Relaxed structures from a DFT study of the etch step (*Si)Si(OH)3 + H2O(g) → *SiH + Si(OH)4(g) (H2O breaking the last Si-Si back bond; once the site has reacted with 2 H2O) on Si0.5Ge0.5(100)-(2×1), with one H on each dimer atom

They can include metastable forms, forms that only their symmetry keeps from distorting, and reference structures, such as a clean host or a free molecule. Many lattices were held, and may come from another functional. Learned potentials proposed many of the starting structures, and made any amorphous part.

A slab (28 Ge, 26 H, 2 O and 28 Si atoms), relaxed in r2SCAN+rVV10 with the first 32 atoms held:
84
Lattice="11.0667 0 0 0 11.0667 0 0 0 25" pbc="T T F"
H 3.598 0.842 6.015
H 9.121 0.841 6.005
H 4.704 1.916 6.021
H 10.257 1.954 6.036
H 0.807 3.582 6.037
H 6.372 3.599 6.016
H 1.93 4.685 6.029
H 7.483 4.721 6.046
H 9.133 6.326 6.044
H 3.584 6.371 6
H 4.724 7.489 6.036
H 10.237 7.505 6.044
H 0.831 9.102 6.049
H 6.342 9.119 6.042
H 1.928 10.234 6.016
H 7.467 10.225 6.018
Ge 2.767 0 6.959
Ge 8.3 0 6.959
Si 0 2.767 6.959
Ge 5.533 2.767 6.959
Ge 2.767 5.533 6.959
Si 8.3 5.533 6.959
Si 0 8.3 6.959
Si 5.533 8.3 6.959
Si 1.383 1.383 8.343
Ge 6.917 1.383 8.343
Si 4.15 4.15 8.343
Ge 9.683 4.15 8.343
Si 1.383 6.917 8.343
Si 6.917 6.917 8.343
Ge 4.15 9.683 8.343
Ge 9.683 9.683 8.343
Si 2.745 2.8 9.675
Si 0.041 5.516 9.703
Ge 5.525 5.541 9.73
Ge 2.75 8.282 9.745
Si 8.264 8.279 9.689
Si 5.543 11.064 9.717
Ge 11.062 0.048 9.765
Ge 8.334 2.739 9.796
Ge 4.149 1.412 11.039
Ge 9.642 6.865 11.033
Si 1.371 4.125 11.093
Si 6.931 4.167 11.066
Si 1.397 9.709 11.064
Ge 6.902 9.66 11.125
Si 9.715 1.397 11.244
Ge 4.152 6.926 11.235
Si 8.237 5.499 12.431
Ge 11.044 8.324 12.367
Si 2.772 11.064 12.368
Si 0.067 2.781 12.549
Ge 5.578 2.822 12.451
Ge 2.699 5.478 12.596
Si 5.539 8.343 12.619
Ge 8.313 11.025 12.606
Si 1.453 1.296 13.817
Si 6.963 6.889 13.842
Si 4.082 9.784 13.847
Ge 9.671 4.203 13.874
Ge 1.283 6.987 13.928
Si 9.77 9.616 13.909
Ge 6.852 1.392 13.963
Ge 4.179 4.103 13.975
Si 4.988 0.452 15.137
Si 10.524 6.052 15.146
Ge 8.796 7.791 15.13
Ge 2.252 8.892 15.115
Si 0.499 10.6 15.057
Ge 3.245 2.175 15.163
Si 5.512 5.65 15.215
Ge 8.537 2.555 15.269
H 9.622 1.486 15.508
O 4.591 6.843 15.892
O 6.245 4.748 16.384
H 5.326 0.033 16.528
H 10.863 5.669 16.55
H 3.906 6.587 16.52
H 0.181 10.989 16.461
H 2.804 2.509 16.607
H 8.373 8.157 16.573
H 2.594 8.594 16.593
H 8.129 3.053 16.654
H 6.909 5.183 16.93

A slab (28 Ge, 26 H, 2 O and 28 Si atoms), relaxed in r2SCAN+rVV10 with the first 32 atoms held:
84
Lattice="11.0667 0 0 0 11.0667 0 0 0 25" pbc="T T F"
H 3.598 0.842 6.015
H 9.121 0.841 6.005
H 4.704 1.916 6.021
H 10.257 1.954 6.036
H 0.807 3.582 6.037
H 6.372 3.599 6.016
H 1.93 4.685 6.029
H 7.483 4.721 6.046
H 9.133 6.326 6.044
H 3.584 6.371 6
H 4.724 7.489 6.036
H 10.237 7.505 6.044
H 0.831 9.102 6.049
H 6.342 9.119 6.042
H 1.928 10.234 6.016
H 7.467 10.225 6.018
Ge 2.767 0 6.959
Ge 8.3 0 6.959
Si 0 2.767 6.959
Ge 5.533 2.767 6.959
Ge 2.767 5.533 6.959
Si 8.3 5.533 6.959
Si 0 8.3 6.959
Si 5.533 8.3 6.959
Si 1.383 1.383 8.343
Ge 6.917 1.383 8.343
Si 4.15 4.15 8.343
Ge 9.683 4.15 8.343
Si 1.383 6.917 8.343
Si 6.917 6.917 8.343
Ge 4.15 9.683 8.343
Ge 9.683 9.683 8.343
Si 2.745 2.799 9.674
Si 0.04 5.516 9.705
Ge 5.528 5.539 9.731
Ge 2.751 8.282 9.743
Si 8.266 8.276 9.688
Si 5.544 11.065 9.718
Ge 11.061 0.051 9.765
Ge 8.334 2.74 9.797
Ge 4.152 1.419 11.039
Ge 9.639 6.861 11.039
Si 1.37 4.122 11.092
Si 6.934 4.169 11.071
Si 1.396 9.709 11.06
Ge 6.91 9.662 11.121
Si 9.716 1.4 11.246
Ge 4.151 6.924 11.231
Si 2.769 0.003 12.359
Si 8.23 5.501 12.445
Ge 11.042 8.326 12.362
Ge 5.58 2.83 12.458
Si 0.063 2.788 12.555
Ge 2.701 5.473 12.591
Si 5.542 8.343 12.608
Ge 8.317 11.025 12.606
Si 1.459 1.3 13.816
Si 4.087 9.79 13.826
Ge 9.667 4.209 13.894
Si 6.953 6.901 13.853
Ge 1.272 6.974 13.916
Si 9.771 9.611 13.912
Ge 6.859 1.395 13.965
Ge 4.195 4.128 13.988
Si 4.989 0.453 15.129
Ge 8.79 7.797 15.141
Ge 2.249 8.892 15.086
Si 0.5 10.605 15.057
Ge 3.254 2.184 15.156
Si 10.516 6.06 15.163
Ge 8.575 2.519 15.267
Si 5.572 5.627 15.269
H 9.661 1.424 15.375
H 3.861 6.969 15.999
O 6.618 4.814 16.243
O 4.661 6.525 16.301
H 5.32 0.024 16.52
H 2.649 8.553 16.548
H 0.206 10.971 16.472
H 2.811 2.499 16.605
H 10.874 5.684 16.561
H 8.371 8.181 16.576
H 8.249 2.907 16.706
H 6.258 4.437 17.052

A slab (28 Ge, 26 H, 2 O and 28 Si atoms), relaxed in r2SCAN+rVV10 with the first 32 atoms held:
84
Lattice="11.0667 0 0 0 11.0667 0 0 0 25" pbc="T T F"
H 3.598 0.842 6.015
H 9.121 0.841 6.005
H 4.704 1.916 6.021
H 10.257 1.954 6.036
H 0.807 3.582 6.037
H 6.372 3.599 6.016
H 1.93 4.685 6.029
H 7.483 4.721 6.046
H 9.133 6.326 6.044
H 3.584 6.371 6
H 4.724 7.489 6.036
H 10.237 7.505 6.044
H 0.831 9.102 6.049
H 6.342 9.119 6.042
H 1.928 10.234 6.016
H 7.467 10.225 6.018
Ge 2.767 0 6.959
Ge 8.3 0 6.959
Si 0 2.767 6.959
Ge 5.533 2.767 6.959
Ge 2.767 5.533 6.959
Si 8.3 5.533 6.959
Si 0 8.3 6.959
Si 5.533 8.3 6.959
Si 1.383 1.383 8.343
Ge 6.917 1.383 8.343
Si 4.15 4.15 8.343
Ge 9.683 4.15 8.343
Si 1.383 6.917 8.343
Si 6.917 6.917 8.343
Ge 4.15 9.683 8.343
Ge 9.683 9.683 8.343
Si 2.742 2.801 9.674
Si 0.041 5.516 9.706
Ge 5.525 5.542 9.73
Ge 2.751 8.281 9.746
Si 8.264 8.279 9.688
Si 5.542 11.064 9.718
Ge 11.065 0.046 9.764
Ge 8.335 2.739 9.794
Ge 4.142 1.41 11.035
Ge 9.643 6.869 11.033
Si 1.377 4.131 11.098
Si 6.932 4.168 11.063
Si 1.396 9.706 11.066
Ge 6.899 9.657 11.125
Si 9.717 1.397 11.239
Ge 4.151 6.925 11.237
Ge 5.568 2.828 12.439
Si 8.232 5.506 12.428
Ge 11.047 8.322 12.372
Si 2.77 11.063 12.369
Si 0.071 2.779 12.544
Ge 2.708 5.478 12.609
Si 5.538 8.339 12.625
Ge 8.322 11.018 12.598
Si 1.457 1.301 13.817
Si 4.075 9.779 13.849
Ge 6.837 1.378 13.931
Ge 9.682 4.22 13.859
Si 6.965 6.888 13.855
Ge 1.285 6.988 13.938
Si 9.771 9.613 13.912
Ge 4.208 4.116 13.988
Si 4.983 0.45 15.132
Ge 8.794 7.797 15.141
Ge 2.244 8.896 15.125
Si 0.496 10.609 15.055
Ge 3.252 2.185 15.157
Ge 8.489 2.596 15.23
Si 10.522 6.059 15.156
Si 5.502 5.691 15.264
H 9.534 1.563 15.706
O 4.489 6.863 15.825
H 5.339 0.04 16.521
H 0.167 11.007 16.455
H 2.813 2.506 16.604
H 7.967 3.191 16.567
H 6.76 4.3 16.566
O 6.154 5.052 16.626
H 10.86 5.659 16.554
H 8.373 8.171 16.578
H 2.579 8.62 16.608
H 4.091 6.707 16.688

A slab (28 Ge, 28 H, 3 O and 28 Si atoms), relaxed in r2SCAN+rVV10 with the first 32 atoms held:
87
Lattice="11.0667 0 0 0 11.0667 0 0 0 25" pbc="T T F"
H 3.598 0.842 6.015
H 9.121 0.841 6.005
H 4.704 1.916 6.021
H 10.257 1.954 6.036
H 0.807 3.582 6.037
H 6.372 3.599 6.016
H 1.93 4.685 6.029
H 7.483 4.721 6.046
H 9.133 6.326 6.044
H 3.584 6.371 6
H 4.724 7.489 6.036
H 10.237 7.505 6.044
H 0.831 9.102 6.049
H 6.342 9.119 6.042
H 1.928 10.234 6.016
H 7.467 10.225 6.018
Ge 2.767 0 6.959
Ge 8.3 0 6.959
Si 0 2.767 6.959
Ge 5.533 2.767 6.959
Ge 2.767 5.533 6.959
Si 8.3 5.533 6.959
Si 0 8.3 6.959
Si 5.533 8.3 6.959
Si 1.383 1.383 8.343
Ge 6.917 1.383 8.343
Si 4.15 4.15 8.343
Ge 9.683 4.15 8.343
Si 1.383 6.917 8.343
Si 6.917 6.917 8.343
Ge 4.15 9.683 8.343
Ge 9.683 9.683 8.343
Si 2.731 2.807 9.672
Si 0.025 5.523 9.728
Ge 5.532 5.54 9.733
Ge 2.763 8.278 9.743
Si 8.264 8.275 9.693
Si 5.55 11.046 9.696
Ge 11.064 0.05 9.762
Ge 8.335 2.752 9.795
Ge 4.122 1.363 10.978
Si 1.396 9.697 11.049
Si 1.387 4.149 11.119
Si 6.924 4.165 11.081
Ge 9.593 6.852 11.08
Ge 6.912 9.667 11.121
Si 9.724 1.415 11.233
Ge 4.182 6.94 11.242
Ge 5.559 2.736 12.356
Ge 11.058 8.309 12.351
Si 2.758 11.058 12.357
Si 8.159 5.504 12.524
Si 0.061 2.799 12.559
Ge 2.749 5.5 12.621
Si 5.556 8.369 12.632
Ge 8.34 11.032 12.588
Si 1.468 1.32 13.809
Si 4.079 9.796 13.839
Ge 6.838 1.366 13.914
Ge 4.198 3.992 13.881
Ge 9.661 4.221 13.899
Ge 1.302 6.991 13.929
Si 9.829 9.656 13.871
Si 6.94 6.977 13.964
H 5.319 4.68 14.677
Si 4.992 0.446 15.134
Ge 8.884 7.862 15.097
Ge 2.242 8.918 15.104
Si 0.514 10.645 15.05
Ge 3.26 2.168 15.159
Si 10.546 6.071 15.154
Ge 8.358 2.686 15.269
O 4.142 6.373 15.865
H 9.316 1.725 16.007
Si 5.747 6.709 15.985
H 7.598 3.417 16.404
H 3.603 6.95 16.423
H 0.158 11.034 16.446
H 5.351 0.044 16.522
H 2.822 2.553 16.587
H 10.878 5.704 16.561
O 5.724 8.222 16.633
H 8.546 8.261 16.557
H 2.602 8.617 16.584
H 6.848 4.89 16.767
O 6.547 5.763 17.047
H 6.564 8.555 16.964

A slab (28 Ge, 28 H, 3 O and 28 Si atoms), relaxed in r2SCAN+rVV10 with the first 32 atoms held:
87
Lattice="11.0667 0 0 0 11.0667 0 0 0 25" pbc="T T F"
H 3.598 0.842 6.015
H 9.121 0.841 6.005
H 4.704 1.916 6.021
H 10.257 1.954 6.036
H 0.807 3.582 6.037
H 6.372 3.599 6.016
H 1.93 4.685 6.029
H 7.483 4.721 6.046
H 9.133 6.326 6.044
H 3.584 6.371 6
H 4.724 7.489 6.036
H 10.237 7.505 6.044
H 0.831 9.102 6.049
H 6.342 9.119 6.042
H 1.928 10.234 6.016
H 7.467 10.225 6.018
Ge 2.767 0 6.959
Ge 8.3 0 6.959
Si 0 2.767 6.959
Ge 5.533 2.767 6.959
Ge 2.767 5.533 6.959
Si 8.3 5.533 6.959
Si 0 8.3 6.959
Si 5.533 8.3 6.959
Si 1.383 1.383 8.343
Ge 6.917 1.383 8.343
Si 4.15 4.15 8.343
Ge 9.683 4.15 8.343
Si 1.383 6.917 8.343
Si 6.917 6.917 8.343
Ge 4.15 9.683 8.343
Ge 9.683 9.683 8.343
Si 2.733 2.807 9.671
Si 0.024 5.523 9.728
Ge 5.534 5.539 9.732
Ge 2.764 8.276 9.743
Si 8.266 8.273 9.694
Si 5.551 11.045 9.697
Ge 11.064 0.05 9.761
Ge 8.336 2.752 9.795
Ge 4.126 1.367 10.98
Si 1.397 9.697 11.047
Si 1.385 4.146 11.115
Si 6.927 4.167 11.082
Ge 9.593 6.852 11.084
Ge 6.916 9.668 11.121
Si 9.727 1.416 11.233
Ge 4.184 6.939 11.24
Ge 5.564 2.739 12.359
Ge 11.06 8.312 12.351
Si 2.758 11.061 12.355
Si 8.164 5.499 12.531
Si 0.061 2.802 12.56
Ge 2.744 5.501 12.612
Si 5.558 8.368 12.632
Ge 8.339 11.039 12.588
Si 1.469 1.323 13.808
Si 4.083 9.8 13.834
Ge 6.848 1.382 13.921
Ge 4.196 4.003 13.875
Ge 9.657 4.207 13.91
Ge 1.298 6.988 13.928
Si 9.829 9.66 13.869
Si 6.941 6.977 13.969
H 5.304 4.707 14.666
Si 0.515 10.646 15.049
Si 4.995 0.454 15.125
Ge 8.891 7.863 15.095
Ge 2.243 8.919 15.092
Ge 3.263 2.177 15.153
Si 10.544 6.064 15.154
Ge 8.366 2.679 15.301
H 9.353 1.673 15.937
O 4.169 6.305 16.042
Si 5.761 6.709 15.994
H 7.649 3.416 16.44
H 3.609 7.022 16.374
H 0.168 11.023 16.45
H 5.346 0.049 16.516
H 2.826 2.555 16.584
H 10.881 5.712 16.564
O 5.718 8.232 16.63
H 8.543 8.27 16.554
H 2.616 8.605 16.57
H 6.568 8.663 16.769
O 6.642 5.668 16.901
H 6.228 5.331 17.703

A slab (28 Ge, 28 H, 3 O and 28 Si atoms), relaxed in r2SCAN+rVV10 with the first 32 atoms held:
87
Lattice="11.0667 0 0 0 11.0667 0 0 0 25" pbc="T T F"
H 3.598 0.842 6.015
H 9.121 0.841 6.005
H 4.704 1.916 6.021
H 10.257 1.954 6.036
H 0.807 3.582 6.037
H 6.372 3.599 6.016
H 1.93 4.685 6.029
H 7.483 4.721 6.046
H 9.133 6.326 6.044
H 3.584 6.371 6
H 4.724 7.489 6.036
H 10.237 7.505 6.044
H 0.831 9.102 6.049
H 6.342 9.119 6.042
H 1.928 10.234 6.016
H 7.467 10.225 6.018
Ge 2.767 0 6.959
Ge 8.3 0 6.959
Si 0 2.767 6.959
Ge 5.533 2.767 6.959
Ge 2.767 5.533 6.959
Si 8.3 5.533 6.959
Si 0 8.3 6.959
Si 5.533 8.3 6.959
Si 1.383 1.383 8.343
Ge 6.917 1.383 8.343
Si 4.15 4.15 8.343
Ge 9.683 4.15 8.343
Si 1.383 6.917 8.343
Si 6.917 6.917 8.343
Ge 4.15 9.683 8.343
Ge 9.683 9.683 8.343
Si 2.732 2.808 9.672
Si 0.021 5.525 9.725
Ge 5.531 5.541 9.732
Ge 2.764 8.277 9.743
Si 8.264 8.276 9.697
Si 5.55 11.044 9.697
Ge -0.001 0.048 9.762
Ge 8.336 2.752 9.794
Ge 4.121 1.361 10.98
Si 1.399 9.695 11.05
Si 1.38 4.148 11.111
Si 6.931 4.171 11.077
Ge 9.598 6.856 11.084
Ge 6.908 9.664 11.128
Si 9.723 1.412 11.231
Ge 4.185 6.942 11.243
Ge 5.584 2.724 12.345
Ge 0.005 8.305 12.358
Si 2.762 11.051 12.362
Si 8.16 5.508 12.527
Si 0.061 2.796 12.553
Ge 2.734 5.508 12.608
Si 5.555 8.365 12.646
Ge 8.344 11.026 12.589
Si 1.455 1.307 13.802
Ge 4.184 3.972 13.833
Ge 6.848 1.364 13.92
Ge 9.669 4.222 13.89
Si 9.836 9.651 13.871
Si 4.071 9.788 13.855
Ge 1.319 7.005 13.952
Si 6.934 6.966 13.983
H 5.257 4.692 14.673
Si 4.993 0.446 15.133
Ge 3.252 2.158 15.138
Ge 8.89 7.854 15.093
Si 0.52 10.631 15.054
Si 10.555 6.065 15.152
Ge 2.26 8.908 15.161
Ge 8.357 2.704 15.268
H 9.299 1.762 16.048
O 4.109 6.492 15.975
Si 5.727 6.758 16.022
H 3.831 5.58 16.095
H 7.574 3.468 16.366
H 0.14 11.048 16.435
H 5.347 0.069 16.529
H 2.828 2.576 16.564
H 10.873 5.691 16.561
O 5.726 8.303 16.572
H 8.554 8.255 16.555
H 2.607 8.638 16.633
H 6.593 8.683 16.748
H 6.923 4.998 16.793
O 6.474 5.793 17.106

A slab (28 Ge, 30 H, 4 O and 28 Si atoms), relaxed in r2SCAN+rVV10 with the first 32 atoms held:
90
Lattice="11.0667 0 0 0 11.0667 0 0 0 27.5" pbc="T T F"
H 3.598 0.842 6.015
H 9.121 0.841 6.005
H 4.704 1.916 6.021
H 10.257 1.954 6.036
H 0.807 3.582 6.037
H 6.372 3.599 6.017
H 1.93 4.685 6.029
H 7.483 4.721 6.046
H 9.133 6.326 6.044
H 3.584 6.371 6
H 4.724 7.489 6.036
H 10.237 7.505 6.044
H 0.831 9.102 6.049
H 6.342 9.119 6.042
H 1.928 10.234 6.017
H 7.467 10.225 6.018
Ge 2.767 0 6.959
Ge 8.3 0 6.959
Si 0 2.767 6.959
Ge 5.533 2.767 6.959
Ge 2.767 5.533 6.959
Si 8.3 5.533 6.959
Si 0 8.3 6.959
Si 5.533 8.3 6.959
Si 1.383 1.383 8.343
Ge 6.917 1.383 8.343
Si 4.15 4.15 8.343
Ge 9.683 4.15 8.343
Si 1.383 6.917 8.343
Si 6.917 6.917 8.343
Ge 4.15 9.683 8.343
Ge 9.683 9.683 8.343
Si 2.733 2.807 9.671
Si 0.023 5.524 9.727
Ge 5.534 5.536 9.729
Ge 2.763 8.277 9.742
Si 8.265 8.275 9.694
Si 5.549 11.047 9.696
Ge 11.064 0.049 9.762
Ge 8.334 2.753 9.795
Ge 4.124 1.366 10.981
Si 1.395 9.695 11.047
Si 1.385 4.146 11.114
Si 6.925 4.166 11.083
Ge 9.592 6.851 11.082
Ge 6.91 9.668 11.12
Si 9.721 1.413 11.232
Ge 4.184 6.939 11.238
Ge 5.565 2.734 12.362
Ge 11.059 8.309 12.353
Si 2.76 11.055 12.353
Si 8.158 5.505 12.53
Si 0.056 2.801 12.553
Ge 2.742 5.503 12.612
Si 5.561 8.365 12.632
Ge 8.336 11.033 12.591
Si 1.452 1.308 13.795
Si 4.082 9.792 13.836
Ge 6.852 1.382 13.926
Ge 4.193 4 13.877
Ge 9.658 4.211 13.899
Ge 1.299 6.986 13.931
Si 9.821 9.647 13.875
Si 6.928 6.97 13.974
H 5.308 4.684 14.694
Si 0.509 10.636 15.049
Si 4.995 0.449 15.124
Ge 3.246 2.157 15.132
Ge 8.881 7.849 15.101
Ge 2.245 8.914 15.101
Si 10.544 6.06 15.155
Ge 8.376 2.686 15.296
H 9.356 1.677 15.938
O 4.175 6.293 16.031
Si 5.772 6.707 16.019
H 7.669 3.426 16.442
H 3.623 6.978 16.434
H 0.167 11.029 16.446
H 5.333 0.07 16.528
H 2.793 2.528 16.569
H 10.883 5.698 16.56
O 5.713 8.261 16.575
H 8.544 8.253 16.562
H 2.616 8.607 16.579
H 6.55 8.64 16.864
O 6.651 5.746 16.98
H 4.327 3.804 17.436
H 6.188 4.979 17.385
H 5.444 2.787 17.672
O 5.162 3.678 17.906

A slab (28 Ge, 30 H, 4 O and 28 Si atoms), relaxed in r2SCAN+rVV10 with the first 32 atoms held:
90
Lattice="11.0667 0 0 0 11.0667 0 0 0 27.5" pbc="T T F"
H 3.598 0.842 6.015
H 9.121 0.841 6.005
H 4.704 1.916 6.021
H 10.257 1.954 6.036
H 0.807 3.582 6.037
H 6.372 3.599 6.017
H 1.93 4.685 6.029
H 7.483 4.721 6.046
H 9.133 6.326 6.044
H 3.584 6.371 6
H 4.724 7.489 6.036
H 10.237 7.505 6.044
H 0.831 9.102 6.049
H 6.342 9.119 6.042
H 1.928 10.234 6.017
H 7.467 10.225 6.018
Ge 2.767 0 6.959
Ge 8.3 0 6.959
Si 0 2.767 6.959
Ge 5.533 2.767 6.959
Ge 2.767 5.533 6.959
Si 8.3 5.533 6.959
Si 0 8.3 6.959
Si 5.533 8.3 6.959
Si 1.383 1.383 8.343
Ge 6.917 1.383 8.343
Si 4.15 4.15 8.343
Ge 9.683 4.15 8.343
Si 1.383 6.917 8.343
Si 6.917 6.917 8.343
Ge 4.15 9.683 8.343
Ge 9.683 9.683 8.343
Si 2.737 2.802 9.678
Si 0.041 5.516 9.699
Ge 5.531 5.536 9.727
Ge 2.758 8.276 9.744
Si 8.261 8.286 9.69
Si 5.543 11.06 9.717
Ge 11.064 0.048 9.764
Ge 8.33 2.744 9.795
Ge 4.141 1.406 11.029
Ge 9.655 6.878 11.018
Si 1.359 4.125 11.103
Si 6.936 4.177 11.074
Si 1.406 9.705 11.053
Ge 6.898 9.662 11.14
Si 9.712 1.4 11.237
Ge 4.164 6.92 11.237
Ge 5.577 2.807 12.432
Si 8.257 5.525 12.415
Ge 11.06 8.325 12.358
Si 2.775 11.05 12.366
Si 0.051 2.772 12.563
Ge 2.685 5.492 12.593
Si 5.538 8.336 12.638
Ge 8.323 11.036 12.612
Si 1.428 1.259 13.807
Si 7.027 6.936 13.842
Ge 4.074 3.995 13.922
Ge 9.658 4.217 13.872
Ge 1.28 6.99 13.939
Si 9.786 9.616 13.893
Si 4.075 9.77 13.858
Ge 6.841 1.393 13.957
H 6.262 6.059 14.761
H 4.919 4.838 14.909
Si 4.978 0.442 15.136
Ge 8.841 7.814 15.128
Ge 2.252 8.881 15.142
Si 0.488 10.588 15.06
Ge 3.193 2.112 15.166
Si 10.531 6.049 15.158
Ge 8.241 2.848 15.304
H 9.128 1.999 16.242
H 7.376 3.768 16.19
H 4.112 5.64 16.291
H 0.135 11.01 16.447
H 5.332 0.047 16.529
H 2.768 2.492 16.601
H 10.872 5.663 16.558
O 5.51 8.169 16.614
H 8.438 8.228 16.562
H 2.611 8.561 16.606
H 6.359 8.62 16.671
O 4.035 6.055 17.159
O 6.73 6.156 17.729
Si 5.3 6.94 17.671
H 6.868 5.563 18.471
O 4.949 7.413 19.189
H 4.028 7.597 19.386

A slab (28 Ge, 30 H, 4 O and 28 Si atoms), relaxed in r2SCAN+rVV10 with the first 32 atoms held:
90
Lattice="11.0667 0 0 0 11.0667 0 0 0 27.5" pbc="T T F"
H 3.598 0.842 6.015
H 9.121 0.841 6.005
H 4.704 1.916 6.021
H 10.257 1.954 6.036
H 0.807 3.582 6.037
H 6.372 3.599 6.017
H 1.93 4.685 6.029
H 7.483 4.721 6.046
H 9.133 6.326 6.044
H 3.584 6.371 6
H 4.724 7.489 6.036
H 10.237 7.505 6.044
H 0.831 9.102 6.049
H 6.342 9.119 6.042
H 1.928 10.234 6.017
H 7.467 10.225 6.018
Ge 2.767 0 6.959
Ge 8.3 0 6.959
Si 0 2.767 6.959
Ge 5.533 2.767 6.959
Ge 2.767 5.533 6.959
Si 8.3 5.533 6.959
Si 0 8.3 6.959
Si 5.533 8.3 6.959
Si 1.383 1.383 8.343
Ge 6.917 1.383 8.343
Si 4.15 4.15 8.343
Ge 9.683 4.15 8.343
Si 1.383 6.917 8.343
Si 6.917 6.917 8.343
Ge 4.15 9.683 8.343
Ge 9.683 9.683 8.343
Si 2.731 2.808 9.671
Si 0.024 5.523 9.727
Ge 5.534 5.536 9.729
Ge 2.764 8.277 9.744
Si 8.263 8.276 9.693
Si 5.548 11.046 9.695
Ge 11.065 0.049 9.761
Ge 8.335 2.752 9.795
Ge 4.12 1.364 10.977
Si 1.397 9.696 11.048
Si 1.386 4.147 11.117
Si 6.923 4.162 11.083
Ge 9.592 6.853 11.077
Ge 6.909 9.668 11.122
Si 9.724 1.413 11.232
Ge 4.184 6.935 11.239
Ge 11.06 8.308 12.348
Ge 5.56 2.73 12.357
Si 2.758 11.058 12.357
Si 8.157 5.505 12.524
Si 0.062 2.795 12.557
Ge 2.749 5.498 12.617
Si 5.555 8.367 12.633
Ge 8.341 11.03 12.588
Si 1.467 1.318 13.811
Si 4.079 9.796 13.84
Ge 6.835 1.362 13.915
Ge 4.197 3.989 13.883
Ge 9.664 4.22 13.893
Ge 1.305 6.991 13.924
Si 9.826 9.647 13.87
Si 6.942 6.982 13.973
H 5.336 4.67 14.676
Si 0.507 10.644 15.047
Si 4.994 0.44 15.143
Si 10.548 6.071 15.147
Ge 8.882 7.86 15.107
Ge 2.238 8.92 15.102
Ge 3.261 2.161 15.165
Ge 8.344 2.701 15.265
O 4.121 6.356 15.819
H 9.288 1.757 16.045
Si 5.715 6.738 15.978
H 7.569 3.459 16.376
H 3.567 6.926 16.37
H 0.151 11.032 16.443
H 5.35 0.038 16.531
H 2.822 2.543 16.595
H 10.884 5.698 16.553
O 5.718 8.23 16.64
H 8.546 8.257 16.561
H 2.598 8.613 16.582
H 6.762 4.888 16.796
O 6.498 5.776 17.07
H 6.3 8.346 17.42
H 7.187 6.895 18.543
O 7.201 7.795 18.91
H 8.132 8.015 19.007

A slab (28 Ge, 30 H, 4 O and 28 Si atoms), relaxed in r2SCAN+rVV10 with the first 32 atoms held:
90
Lattice="11.0667 0 0 0 11.0667 0 0 0 27.5" pbc="T T F"
H 3.598 0.842 6.015
H 9.121 0.841 6.005
H 4.704 1.916 6.021
H 10.257 1.954 6.036
H 0.807 3.582 6.037
H 6.372 3.599 6.017
H 1.93 4.685 6.029
H 7.483 4.721 6.046
H 9.133 6.326 6.044
H 3.584 6.371 6
H 4.724 7.489 6.036
H 10.237 7.505 6.044
H 0.831 9.102 6.049
H 6.342 9.119 6.042
H 1.928 10.234 6.017
H 7.467 10.225 6.018
Ge 2.767 0 6.959
Ge 8.3 0 6.959
Si 0 2.767 6.959
Ge 5.533 2.767 6.959
Ge 2.767 5.533 6.959
Si 8.3 5.533 6.959
Si 0 8.3 6.959
Si 5.533 8.3 6.959
Si 1.383 1.383 8.343
Ge 6.917 1.383 8.343
Si 4.15 4.15 8.343
Ge 9.683 4.15 8.343
Si 1.383 6.917 8.343
Si 6.917 6.917 8.343
Ge 4.15 9.683 8.343
Ge 9.683 9.683 8.343
Si 2.732 2.807 9.672
Si 0.023 5.524 9.726
Ge 5.535 5.536 9.728
Ge 2.765 8.277 9.743
Si 8.263 8.277 9.696
Si 5.547 11.05 9.698
Ge 11.063 0.047 9.759
Ge 8.334 2.751 9.794
Ge 4.122 1.369 10.986
Si 1.396 9.696 11.046
Si 1.384 4.147 11.114
Si 6.924 4.16 11.083
Ge 9.593 6.853 11.08
Ge 6.906 9.668 11.123
Si 9.716 1.404 11.229
Ge 4.191 6.941 11.235
Ge 5.56 2.739 12.37
Ge 11.065 8.307 12.351
Si 2.757 11.054 12.357
Si 0.057 2.784 12.543
Si 8.158 5.502 12.525
Ge 2.753 5.503 12.604
Si 5.563 8.364 12.64
Ge 8.337 11.022 12.597
Si 1.458 1.317 13.8
Si 4.076 9.791 13.843
Ge 6.832 1.358 13.928
Ge 4.195 4.013 13.887
Ge 9.67 4.206 13.879
Ge 1.316 6.986 13.921
Si 9.827 9.638 13.878
Si 6.949 6.974 13.979
H 5.296 4.715 14.705
Si 0.51 10.64 15.043
Si 4.955 0.464 15.13
Ge 3.235 2.188 15.147
Si 10.572 6.04 15.133
Ge 8.916 7.819 15.097
Ge 2.241 8.913 15.11
Ge 8.331 2.719 15.27
O 4.213 6.421 15.957
Si 5.802 6.836 16.042
H 9.261 1.783 16.084
H 7.536 3.494 16.353
H 0.145 11.032 16.44
H 5.248 0.091 16.542
H 10.905 5.67 16.539
H 3.655 6.993 16.501
H 2.799 2.555 16.582
H 8.611 8.134 16.574
O 5.747 8.38 16.564
H 2.592 8.623 16.594
H 6.531 8.896 16.822
H 6.869 5.038 16.891
H 8.594 10.431 17.035
O 6.638 5.944 17.126
H 7.292 0.142 17.257
O 7.679 10.328 17.32
